Relaxed structures: amorphous SiO2/HfO2 with an oxide layer of 50% Ge and 50% V

Each slab has the added oxide between SiO2 below and HfO2 above. Learned potentials melted, quenched and relaxed it. DFT then relaxed only its middle, for up to 12 steps.

A slab (Ge4Hf24O114Si24V4), relaxed in r2SCAN:
170
Lattice="10.5 0 0 0 10.5 0 0 0 29" pbc="T T F"
O 6.755 5.609 5.029
O 3.919 6.022 5.019
O 9.316 6.219 5.036
O 10.026 8.776 5.035
O 8.464 3.611 5.203
O 1.366 6.71 5.202
O 8.96 0.891 5.418
Si 8.218 5.173 5.602
Si 10.4 7.28 5.603
O 2.693 2.35 5.716
Si 5.292 5.45 5.702
O 5.055 3.831 5.77
O 0.951 0.298 5.883
Si 9.948 10.167 5.886
Si 8.991 2.382 6.122
Si 2.692 6.386 6.053
O 4.995 1.237 6.41
Si 4.161 2.634 6.388
O 0.071 2.704 6.395
Si 1.38 1.749 6.481
O 3.12 7.67 6.947
O 5.299 9.043 7.021
O 2.547 5.173 7.146
O 5.401 6.365 7.069
O 8.339 5.241 7.221
O 10.437 7.407 7.234
O 9.418 9.768 7.384
Si 5.199 0.071 7.536
O 8.08 2.36 7.476
Si 4.609 7.704 7.604
O 3.86 3.095 7.91
O 1.715 1.569 8.045
O 6.625 0.3 8.244
Si 9.597 8.398 8.234
O 3.906 0.121 8.515
Si 3.162 4.442 8.474
O 8.208 7.57 8.503
Si 7.691 1.39 8.705
Si 8.342 5.941 8.662
Si 2.682 0.907 9.224
O 9.835 5.41 9.203
O 4.636 7.896 9.2
O 1.768 4.144 9.303
O 3.981 5.445 9.444
O 8.957 0.765 9.561
O 10.273 8.603 9.639
O 7.374 2.489 9.881
O 1.78 10.266 9.936
Si 0.323 4.406 10.015
O 7.416 5.679 10.007
O 2.077 7.632 10.143
O 10.084 2.993 10.313
V 3.644 7.001 10.286
O 3.338 1.777 10.445
Si 1.076 8.957 10.474
Si 8.82 2.041 10.611
O 5.34 0.011 10.995
O 0.571 5.046 11.481
V 4.542 1.158 11.726
Si 7.387 5.553 11.656
O 4.327 7.709 11.675
O 7.756 4.046 12.048
O 3.243 5.582 11.959
O 0.699 8.997 11.997
O 8.478 1.668 12.141
O 5.841 5.712 12.142
O 5.791 2.247 12.456
O 8.293 6.544 12.566
Si 4.522 6.378 12.669
Si 7.333 2.662 12.783
Ge 1.645 5.392 12.771
O 3.652 0.365 12.97
O 1.11 6.86 13.464
Si 0.619 8.394 13.512
O 1.552 1.387 14.032
O 6.66 8.211 14.035
O 1.99 4.284 14.054
O 9.607 8.456 14.071
O 4.223 6.768 14.157
Ge 8.216 7.378 14.171
O 1.738 9.234 14.31
O 7.554 2.826 14.364
V 2.591 0.308 14.515
O 10.075 4.328 14.976
Ge 5.269 7.89 15.08
O 4.367 9.362 15.291
O 3.863 1.245 15.504
Ge 8.852 3.176 15.482
Si 1.133 4.413 15.463
O 9.76 1.673 15.633
O 8.201 6.565 15.703
O 1.548 5.768 16.211
O 1.511 0.24 16.428
O 1.468 3.048 16.387
O 5.579 6.88 16.411
V 4.868 0.209 16.521
Si 0.608 1.573 16.515
O 6.506 10.331 16.478
O 8.067 3.769 16.888
Hf 7.225 6.671 17.523
O 4.16 9.897 17.828
O 5.365 1.699 17.936
O 8.463 8.457 17.86
O 0.187 1.731 18.09
Hf 1.57 6.442 18.104
O 0.587 8.282 18.058
O 8.059 1.22 18.29
O 0.381 4.715 18.281
O 6.195 4.907 18.34
Hf 6.963 2.948 18.372
O 2.629 1.357 18.511
O 6.131 8.123 18.509
Hf 1.997 9.833 18.503
Hf 7.193 9.88 18.471
O 2.991 5.037 18.587
Hf 1.844 3.2 18.743
O 2.962 7.852 18.669
O 8.518 6.391 19.286
Hf 9.695 8.253 19.529
Hf 4.287 1.295 19.715
Hf 9.546 1.299 19.715
Hf 4.666 4.745 19.711
Hf 4.571 8.424 19.723
O 8.493 3.188 19.757
Hf 9.64 4.838 19.801
O 8.569 9.939 19.984
O 0.544 10.11 19.974
O 3.342 3.106 20.09
O 0.526 6.574 20.119
O 3.236 10.02 20.133
O 5.815 10.186 20.087
O 5.821 3.005 20.159
O 0.523 3.025 20.251
O 5.246 6.562 20.296
O 4.602 1.315 21.84
O 9.852 1.32 21.837
O 4.606 4.815 21.84
O 9.855 4.821 21.839
O 4.608 8.32 21.843
O 9.859 8.313 21.84
O 1.877 1.314 22.033
O 7.127 1.316 22.037
O 1.881 4.815 22.035
O 7.13 4.816 22.034
O 1.886 8.314 22.034
O 7.133 8.313 22.036
Hf 0.763 3.065 22.321
Hf 6.012 3.066 22.324
Hf 0.765 6.566 22.324
Hf 6.016 6.565 22.324
Hf 0.765 10.063 22.32
Hf 6.014 10.064 22.325
Hf 3.348 1.313 23.422
Hf 8.597 1.315 23.422
Hf 3.348 4.812 23.424
Hf 8.6 4.815 23.423
Hf 3.352 8.314 23.425
Hf 8.602 8.314 23.424
O 2.199 3.062 23.85
O 4.639 3.064 23.792
O 9.89 3.067 23.79
O 4.643 6.562 23.793
O 9.894 6.565 23.796
O 2.201 10.063 23.849
O 4.643 10.066 23.798
O 9.892 10.067 23.788
O 7.449 3.067 23.851
O 2.202 6.565 23.854
O 7.453 6.564 23.853
O 7.452 10.063 23.85

A slab (Ge4Hf24O114Si24V4), relaxed in r2SCAN:
170
Lattice="10.5 0 0 0 10.5 0 0 0 30" pbc="T T F"
O 10.09 9.16 5.401
O 9.346 1.275 5.485
O 10.116 6.56 5.47
O 9.196 4.045 5.617
O 2.081 8.043 5.71
Si 0.441 7.893 5.982
O 7.469 5.895 6.151
Si 9.2 10.285 6.177
Si 9.087 5.543 6.262
O 4.703 9.292 6.301
O 7.614 9.796 6.273
Si 9.341 2.633 6.406
O 5.853 1.203 6.467
O 4.55 5.86 6.457
Si 3.198 8.731 6.782
Si 6.062 10.117 6.812
O 5.995 3.833 6.928
Si 6.083 5.442 6.924
O 0.166 2.857 7.308
Si 6.465 2.39 7.41
O 8.076 2.392 7.385
O 2.293 9.936 7.377
O 0.282 7.858 7.624
O 10.027 10.475 7.582
O 1.754 5.787 7.725
Si 3.392 6.002 7.659
O 9.614 5.577 7.838
O 3.493 7.612 7.935
Si 1.002 10.329 8.276
O 6.267 6.156 8.367
Si 0.398 6.431 8.434
O 6.15 9.936 8.429
O 3.85 4.76 8.628
Si 0.568 2.601 8.85
O 1.461 1.271 8.858
O 6.029 2.026 8.928
Si 6.424 0.546 9.541
O 1.711 3.594 9.58
O 8.02 0.473 9.712
Si 6.033 7.029 9.695
O 0.736 9.546 9.71
O 9.755 2.554 9.793
Si 3.204 4.146 10.006
O 0.316 6.477 9.999
O 4.922 7.974 10.057
Si 8.804 1.543 10.64
O 4.415 3.229 10.625
O 7.195 6.758 10.725
O 5.598 0.326 10.881
O 3.007 5.314 11.118
Si 0.194 9.717 11.242
O 7.599 2.418 11.324
O 9.78 0.555 11.498
Si 10.258 6.742 11.506
Ge 5.931 3.089 11.566
O 9.886 8.324 11.594
O 9.079 5.706 11.899
O 3.018 7.861 11.883
O 6.429 4.675 12.029
Si 7.487 5.899 12.075
Si 2.577 6.347 12.258
O 1.405 9.868 12.311
Si 5.322 0.459 12.465
O 0.972 6.346 12.471
O 5.309 2.054 12.826
Si 2.758 9.155 12.825
O 3.924 10.264 12.812
O 6.548 10.303 13.295
O 7.214 6.635 13.467
O 3.133 6.038 13.759
O 2.669 8.587 14.35
O 8.774 4.107 14.692
O 1.033 3.674 15.022
Si 2.708 7.077 14.958
Si 7.183 7.061 15.02
Ge 6.491 9.946 14.999
O 6.086 8.274 15.116
O 8.652 7.716 15.389
O 1.269 6.755 15.625
O 4.003 3.365 15.719
O 8.069 10.193 15.729
O 5.362 0.429 15.841
V 9.875 3.735 15.762
O 0.205 9.842 15.947
O 6.624 5.963 16.056
V 2.353 3.415 16.164
O 3.753 6.88 16.163
V 9.278 9.09 16.388
O 9.608 2.213 16.523
O 2.091 1.86 16.885
Hf 5.097 2.063 16.853
O 9.958 4.804 17.212
O 2.235 4.646 17.264
O 6.647 3.007 17.367
Hf 5.143 6.291 17.357
Hf 0.343 0.92 17.48
Hf 0.863 6.363 17.494
O 9.798 7.678 17.649
O 6.145 7.954 17.949
O 9.279 10.086 17.983
O 4.737 1.871 18.774
O 5.014 4.805 18.772
O 1.512 7.932 18.786
O 6.934 10.314 18.935
O 3.871 6.97 18.966
O 1.11 10.319 18.993
O 7.892 5.027 19.129
O 0.31 2.21 19.19
Hf 9.669 3.934 19.23
O 0.768 5.323 19.328
Hf 6.393 3.351 19.366
V 6.388 8.756 19.412
Hf 10.129 8.754 19.398
O 4.392 9.466 19.375
O 8.265 2.423 19.669
Ge 2.983 8.404 19.73
O 8.094 8.165 19.801
Hf 4.44 0.751 20.523
Hf 7.752 0.712 20.624
Hf 1.173 0.965 20.645
Hf 4.39 5.782 20.558
O 6.021 7.188 20.59
Hf 7.912 6.26 20.687
O 2.84 1.886 20.766
O 10.164 7.165 20.755
O 6.107 1.915 20.874
Ge 1.192 6.077 20.907
O 9.668 10.249 20.917
O 2.561 9.824 21.012
O 9.557 4.586 21.114
O 6.16 4.673 21.084
O 2.602 4.794 21.118
O 2.622 7.235 21.08
O 6.196 9.858 21.157
O 0.907 0.576 22.732
O 4.418 0.57 22.736
O 7.918 0.575 22.734
O 0.902 5.823 22.729
O 4.417 5.82 22.731
O 7.906 5.826 22.732
O 0.907 3.3 22.922
O 4.41 3.294 22.92
O 7.907 3.299 22.924
O 0.912 8.55 22.918
O 4.415 8.547 22.924
O 7.913 8.548 22.929
Hf 2.659 4.413 23.21
Hf 6.159 4.417 23.215
Hf 9.656 4.418 23.213
Hf 2.663 9.666 23.215
Hf 6.166 9.666 23.218
Hf 9.663 9.67 23.216
Hf 0.908 1.833 24.314
Hf 4.411 1.832 24.315
Hf 7.91 1.832 24.315
Hf 0.909 7.083 24.309
Hf 4.412 7.08 24.312
Hf 7.912 7.08 24.316
O 2.66 0.541 24.683
O 6.167 0.542 24.687
O 9.663 0.542 24.689
O 2.659 2.982 24.74
O 6.156 2.983 24.744
O 9.658 2.984 24.742
O 2.659 5.79 24.674
O 6.161 5.79 24.688
O 9.657 5.792 24.684
O 2.66 8.23 24.74
O 6.16 8.232 24.746
O 9.666 8.233 24.742

A slab (Ge4Hf24O114Si24V4), relaxed in r2SCAN:
170
Lattice="10.5 0 0 0 10.5 0 0 0 30" pbc="T T F"
O 8.869 8.301 5.437
O 10.175 5.834 5.558
O 0.759 0.532 5.695
O 0.396 3.266 5.74
O 6.502 7.397 5.684
O 6.655 10.052 5.687
O 6.299 2.237 5.824
O 8.28 4 5.839
O 0.887 8.255 5.999
Si 10.03 7.358 6.125
Si 7.415 8.677 6.082
Si 9.808 4.388 6.233
O 5.803 4.938 6.236
Si 6.811 3.659 6.43
Si 0.844 1.93 6.545
Si 6.358 0.833 6.668
Si 0.954 9.727 6.68
Si 6.037 6.415 6.88
O 2.39 1.992 7.108
O 2.43 9.941 7.348
O 4.859 0.7 7.384
O 4.779 7.23 7.521
O 7.738 0.859 7.567
O 10.222 1.77 7.745
O 9.678 7.114 7.688
O 7.6 8.695 7.724
O 10.159 9.803 7.702
Si 3.263 0.778 7.819
O 9.866 4.404 7.848
O 6.827 3.411 8.027
O 7.197 6.24 8.038
Si 9.21 0.554 8.214
Si 8.287 7.394 8.456
O 2.878 5.903 8.589
O 4.265 3.652 8.846
Si 3.914 7.117 8.864
O 1.579 3.823 9.184
Si 5.819 3.364 9.258
Si 10.481 4.04 9.281
O 3.117 0.941 9.433
Si 3.004 4.512 9.397
O 3.025 8.342 9.439
O 8.931 0.309 9.785
O 5.939 1.913 9.944
O 8.621 7.574 10.014
O 4.897 6.718 10.094
O 10.049 2.747 10.17
O 6.365 4.45 10.3
O 9.972 5.199 10.306
O 0.728 8.027 10.741
Si 2.307 8.359 10.917
Si 2.904 0.835 11.045
O 3.293 4.827 10.972
Si 9.687 7.885 11.227
Si 8.64 0.205 11.387
Si 4.189 6.125 11.446
Si 5.862 1.562 11.528
O 1.719 1.883 11.535
O 2.405 9.864 11.469
Si 0.171 2.355 11.618
O 7.079 0.504 11.771
O 4.334 1.072 11.787
Si 6.451 4.433 11.912
Si 9.505 5.125 11.864
O 3.111 7.285 11.876
O 9.1 9.236 11.885
O 9.618 1.266 12.143
O 8.007 4.708 12.252
O 9.699 6.659 12.322
O 6.087 2.925 12.4
O 5.391 5.578 12.39
O 0.016 3.863 12.493
O 0.283 2.092 14.465
Ge 0.435 3.798 14.5
O 2.067 4.393 14.46
O 4.796 8.766 14.801
O 1.364 9.862 14.945
O 9.592 4.713 15.007
O 4.726 5.735 15.012
O 9.279 10.389 14.951
V 0.42 0.514 15.454
Ge 3.095 5.389 15.519
O 2.278 6.938 15.745
O 2.194 1.595 16.017
O 7.705 1.637 16.059
V 5.167 9.152 16.281
O 6.956 9.581 16.263
V 8.316 0.13 16.395
O 7.488 6.646 16.47
Hf 5.718 5.822 16.772
O 7.025 4.192 16.9
Hf 8.848 5.304 16.853
O 3.648 4.721 17.038
O 3.96 10.21 16.993
O 10.299 0.321 17.132
Ge 1.21 7.048 17.115
O 0.522 5.412 17.19
O 10.411 8.156 17.243
O 4.965 7.796 17.39
V 2.919 1.473 17.472
O 4.411 2.242 17.698
Hf 7.556 2.55 17.95
O 9.316 3.393 17.969
O 8.008 0.468 18.274
O 2.022 2.689 18.462
O 2.157 7.927 18.472
O 2.221 0.148 18.703
O 5.382 5.361 18.764
O 9.144 5.798 18.847
Hf 0.386 9.349 18.94
Hf 3.801 4.022 19.019
Hf 3.83 9.256 18.998
O 5.668 10.138 19.008
Hf 0.264 4.271 19.205
O 2.122 5.177 19.177
O 8.985 8.88 19.434
O 6.405 2.67 19.515
Ge 7.383 9.645 19.489
O 6.925 7.928 20.013
O 3.946 7.739 20.3
O 0.463 7.819 20.319
Hf 1.869 1.491 20.445
O 3.771 2.503 20.41
Hf 8.977 6.922 20.438
Hf 5.431 1.252 20.477
O 0.451 2.799 20.471
Hf 5.642 6.422 20.464
Hf 2.135 6.683 20.467
O 0.583 10.459 20.693
O 3.778 10.445 20.767
O 7.196 0.137 20.923
O 3.907 5.235 20.898
O 0.229 5.445 20.887
O 7.389 5.546 20.943
O 2.071 1.264 22.534
O 5.575 1.259 22.533
O 9.079 1.263 22.538
O 2.075 6.515 22.546
O 5.577 6.51 22.543
O 9.082 6.512 22.542
O 2.078 3.987 22.742
O 5.574 3.983 22.732
O 9.08 3.986 22.737
O 2.079 9.234 22.734
O 5.58 9.232 22.728
O 9.083 9.235 22.731
Hf 0.329 5.104 23.03
Hf 3.828 5.101 23.029
Hf 7.327 5.1 23.023
Hf 3.829 10.349 23.013
Hf 0.33 10.354 23.02
Hf 7.331 10.35 23.017
Hf 2.076 2.512 24.124
Hf 5.575 2.512 24.119
Hf 9.077 2.514 24.124
Hf 2.079 7.768 24.129
Hf 5.58 7.766 24.123
Hf 9.082 7.766 24.124
O 0.327 1.221 24.494
O 3.825 1.218 24.485
O 7.326 1.219 24.49
O 7.324 3.66 24.547
O 0.328 6.473 24.504
O 3.829 6.473 24.5
O 7.332 6.47 24.494
O 3.832 8.915 24.547
O 7.33 8.912 24.545
O 0.326 3.663 24.556
O 3.829 3.66 24.556
O 0.33 8.917 24.552

A slab (Ge4Hf24O114Si24V4), relaxed in r2SCAN:
170
Lattice="10.5 0 0 0 10.5 0 0 0 29" pbc="T T F"
O 4.819 0.511 5.036
O 2.461 5.691 5.199
O 5.513 8.206 5.188
O 7.657 6.452 5.341
O 1.726 8.403 5.303
O 7.354 10.024 5.304
O 10.147 10.12 5.276
O 2.208 0.648 5.364
O 3.628 3.132 5.39
O 5.112 5.533 5.376
O 10.402 6.494 5.57
Si 5.764 9.775 5.631
Si 3.611 1.467 5.712
Si 3.704 4.766 5.802
Si 6.106 6.777 5.78
Si 1.471 6.856 5.837
Si 1.202 9.896 5.782
Si 8.765 9.824 6.12
Si 8.962 6.721 6.312
O 8.879 8.307 6.716
O 5.441 9.821 7.238
O 8.666 0.412 7.31
O 3.866 1.414 7.313
O 3.632 4.993 7.423
O 1.766 6.825 7.446
O 6.324 6.992 7.385
O 1.096 9.805 7.387
O 8.414 3.063 7.458
O 8.94 5.704 7.591
Si 5.03 0.634 8.13
Si 7.987 1.631 8.107
O 6.371 1.542 8.18
Si 3.048 6.274 8.268
Si 8.961 4.293 8.388
O 4.09 7.516 8.466
O 0.879 1.5 8.629
O 0.04 3.918 8.748
Si 0.957 10.42 8.843
Si 5.643 7.282 8.872
O 2.767 3.159 9.299
Si 1.162 2.905 9.404
O 4.393 0.085 9.483
O 7.884 4.482 9.574
O 8.497 1.526 9.686
O 5.259 3.779 9.657
O 2.59 5.84 9.727
O 6.62 8.28 9.705
O 5.23 6.215 10.101
O 0.926 9.631 10.131
Si 3.934 3.241 10.445
Si 6.603 4.17 10.528
Si 3.753 5.954 10.855
O 1.119 2.7 10.995
Si 4.516 0.267 11.096
Si 8.111 1.991 11.232
O 6.718 2.707 11.21
O 4.192 1.858 11.269
Si 6.951 8.764 11.255
O 8.532 9.202 11.374
O 3.711 4.468 11.527
O 5.909 10.02 11.49
O 9.241 3.015 11.782
O 6.798 5.125 11.796
O 3.338 7.167 11.782
O 3.344 10.043 11.929
Si 0.155 2.386 12.23
O 10.496 0.759 12.362
O 7.98 0.874 12.38
O 6.719 7.624 12.39
Si 9.158 10.282 12.455
Ge 3.016 8.569 12.749
Si 6.704 6.119 13.046
O 1.358 8.63 13.303
O 0.764 3.236 13.477
O 5.301 5.79 13.796
O 9.321 9.521 13.874
O 7.906 5.771 14.108
O 4.095 8.206 14.071
O 2.524 5.62 14.345
O 5.763 2.158 14.436
V 1.806 4.047 14.638
Ge 4.037 6.555 14.723
V 0.298 9.009 14.665
O 3.127 3.026 14.792
O 3.374 0.298 15.101
O 8.485 2.122 15.106
Ge 4.292 1.773 15.275
O 10.27 7.679 15.563
O 0.809 10.236 15.684
V 7.056 2.107 15.777
O 2.317 8.108 15.789
Ge 7.634 5.638 15.854
O 0.968 4.042 16.067
O 6.738 4.127 16.235
O 6.97 7.201 16.222
O 6.683 0.507 16.268
V 2.846 9.538 16.312
O 4.344 6.486 16.408
O 4.645 2.107 16.956
O 9.037 5.65 17.005
O 4.37 9.29 17.098
Hf 10.268 7.193 17.545
Hf 5.607 7.526 17.63
O 9.766 2.114 17.936
O 7.12 2.255 17.892
O 9.734 9.202 17.943
O 1.914 9.565 17.88
O 1.768 2.093 17.987
Hf 0.503 3.739 18.127
Hf 5.636 3.841 18.134
O 1.155 5.805 18.08
Hf 5.766 0.589 18.201
O 6.707 9.204 18.197
Hf 0.32 0.416 18.329
O 6.37 5.741 18.337
O 3.798 4.49 18.557
O 4.016 7.386 19.129
O 4.067 0.185 19.32
O 4.983 2.355 19.336
O 9.28 7.213 19.284
O 9.4 4.121 19.393
Hf 3.059 2.084 19.532
Hf 8.354 2.235 19.506
Hf 2.665 5.818 19.469
Hf 8.235 9.14 19.499
Hf 7.97 5.703 19.576
Hf 2.947 9.064 19.565
O 9.417 0.429 19.778
O 6.941 0.519 19.94
O 1.662 3.889 19.931
O 1.612 0.429 20.004
O 6.909 3.891 19.975
O 1.59 7.558 20.026
O 6.951 7.492 20.098
O 2.814 2.199 21.634
O 2.81 5.698 21.633
O 2.816 9.212 21.635
O 8.067 2.199 21.652
O 8.062 5.703 21.651
O 8.071 9.209 21.652
O 0.285 2.199 21.838
O 5.541 2.201 21.844
O 0.282 5.698 21.835
O 5.537 5.703 21.838
O 0.288 9.201 21.84
O 5.542 9.204 21.843
Hf 1.402 0.451 22.12
Hf 6.656 0.452 22.137
Hf 1.398 3.949 22.118
Hf 6.652 3.952 22.134
Hf 1.397 7.45 22.116
Hf 6.652 7.452 22.135
Hf 4.062 2.201 23.225
Hf 9.319 2.197 23.235
Hf 4.06 5.701 23.222
Hf 9.316 5.697 23.234
Hf 4.064 9.204 23.223
Hf 9.321 9.199 23.235
O 2.771 0.456 23.596
O 8.025 0.451 23.613
O 2.767 3.952 23.591
O 8.021 3.95 23.608
O 2.768 7.453 23.585
O 8.022 7.452 23.608
O 10.468 0.448 23.655
O 5.211 0.451 23.657
O 10.464 3.948 23.652
O 5.207 3.954 23.652
O 10.464 7.446 23.65
O 5.207 7.452 23.654

A slab (Ge4Hf24O114Si24V4), relaxed in r2SCAN:
170
Lattice="10.5 0 0 0 10.5 0 0 0 30" pbc="T T F"
O 3.032 5.545 5.473
O 1.016 7.548 5.508
O 3.666 2.724 5.55
O 10.329 9.98 5.699
O 8.821 7.913 5.774
O 4.324 0.111 5.935
O 6.169 8.656 5.898
O 1.853 0.997 6.081
O 6.963 6.157 6.138
O 3.54 8.05 6.136
O 9.912 2.078 6.195
Si 3.625 4.202 6.24
Si 2.386 6.914 6.155
Si 10.304 8.427 6.177
Si 3.38 1.358 6.402
Si 7.364 7.682 6.442
Si 0.332 0.782 6.517
Si 4.714 9.126 6.479
O 7.902 3.769 6.627
O 5.187 4.408 6.607
O 10.488 4.592 6.918
Si 6.7 4.818 6.984
Si 9.413 3.357 7.062
O 2.556 3.998 7.463
O 1.871 6.428 7.639
O 10.494 8.426 7.807
Si 1.29 4.928 7.875
O 3.558 1.579 8.009
O 7.48 7.823 8.041
O 0.295 0.471 8.12
O 4.841 9.188 8.081
O 9.469 2.91 8.623
O 6.757 5.049 8.595
Si 10.331 9.633 8.896
O 4.723 3.605 9.223
O 8.774 9.75 9.294
Si 4.161 2.064 9.42
O 0.801 4.627 9.38
Si 7.847 8.437 9.466
Si 5.089 9.592 9.632
Si 5.559 4.919 9.674
O 4.598 6.235 9.677
O 5.048 0.729 9.848
Si 10.034 3.736 9.893
O 8.668 7.255 10.19
O 6.508 9.001 10.162
O 0.654 9.393 10.263
O 4.015 8.748 10.514
O 8.877 4.653 10.576
O 3.137 2.287 10.682
O 0.039 2.612 10.908
Si 3.916 7.161 10.874
O 6.139 4.749 11.2
O 2.43 6.718 11.195
Si 9.095 6.114 11.257
O 0.123 6.028 11.739
Si 0.503 9.501 11.878
Si 3.238 2.79 12.213
O 4.817 6.763 12.207
O 0.711 0.524 12.33
Si 0.415 2.08 12.355
O 9.505 9.023 12.37
O 3.996 4.177 12.487
Si 5.235 5.235 12.475
O 8.282 6.608 12.599
O 1.627 8.659 12.663
V 1.395 6.856 12.756
O 1.768 2.818 12.88
O 4.165 1.623 12.98
O 9.637 2.371 13.315
Si 9.112 7.795 13.388
O 2.321 6.12 13.82
O 6.022 5.181 13.915
O 6.892 1.159 13.965
O 10.451 7.214 14.029
V 5.198 1.552 14.352
Ge 8.434 1.881 14.421
O 4.742 8.593 14.422
O 8.078 8.383 14.53
O 5.3 3.033 14.904
O 8.046 3.515 15.034
V 6.838 4.663 15.388
O 1.378 0.507 15.578
O 9.051 0.774 15.607
O 4.372 0.634 15.656
O 7.621 6.156 15.866
V 4.681 8.236 15.93
Si 7.869 7.771 15.986
O 4.357 6.526 16.054
Ge 2.859 0.327 16.474
Ge 10.496 1.078 16.552
O 6.412 8.413 16.642
O 2.893 3.971 16.751
O 3.29 9.063 16.808
O 6.265 4.16 16.889
O 0.003 2.747 17.008
O 9.015 8.092 17.047
Ge 3.401 5.55 17.164
O 10.471 0.183 18.042
O 2.489 1.2 17.954
O 2.441 6.63 18.177
O 4.476 4.877 18.537
O 8.107 2.326 18.604
O 8.337 4.825 18.633
O 8.056 10.176 18.622
O 4.874 2.351 18.704
Hf 3.015 3.161 18.674
Hf 9.873 3.436 18.742
O 4.732 10.06 18.704
Hf 9.73 8.824 18.759
Hf 6.47 8.994 18.846
Hf 6.534 3.522 18.88
O 1.249 4.259 18.881
O 5.068 7.497 19.087
Hf 3.2 8.551 19.062
O 1.309 9.072 19.061
O 7.854 7.759 19.595
O 10.255 7.002 19.665
Hf 1.231 0.49 19.988
O 10.186 1.937 20.079
Hf 1.35 5.851 20.119
Hf 4.719 0.931 20.219
Hf 8.255 0.948 20.166
Hf 8.477 6.002 20.2
O 2.796 1.878 20.296
Hf 4.57 5.955 20.262
O 6.52 2.064 20.504
O 6.471 4.947 20.495
O 3.077 4.577 20.63
O 2.932 7.173 20.579
O 3.081 9.915 20.645
O 9.889 9.934 20.614
O 10.022 4.686 20.683
O 6.446 9.974 20.652
O 1.248 0.578 22.3
O 4.755 0.58 22.295
O 8.258 0.574 22.304
O 1.244 5.825 22.3
O 4.753 5.825 22.296
O 8.25 5.824 22.3
O 1.248 3.301 22.488
O 4.751 3.304 22.489
O 8.249 3.297 22.489
O 8.258 8.55 22.491
O 1.252 8.553 22.491
O 4.756 8.555 22.48
Hf 2.999 4.421 22.782
Hf 6.502 4.421 22.783
Hf 9.998 4.42 22.782
Hf 3.005 9.672 22.778
Hf 6.509 9.673 22.778
Hf 10.005 9.673 22.789
Hf 1.251 1.836 23.881
Hf 4.753 1.838 23.878
Hf 8.251 1.836 23.884
Hf 1.249 7.087 23.88
Hf 4.752 7.09 23.873
Hf 8.251 7.085 23.882
O 3.007 0.548 24.245
O 6.503 0.549 24.247
O 3 5.801 24.246
O 10.006 0.547 24.261
O 3 2.989 24.309
O 6.5 2.99 24.313
O 9.999 2.988 24.309
O 6.503 5.799 24.252
O 9.999 5.796 24.252
O 3.006 8.239 24.303
O 6.5 8.24 24.303
O 10.002 8.238 24.316
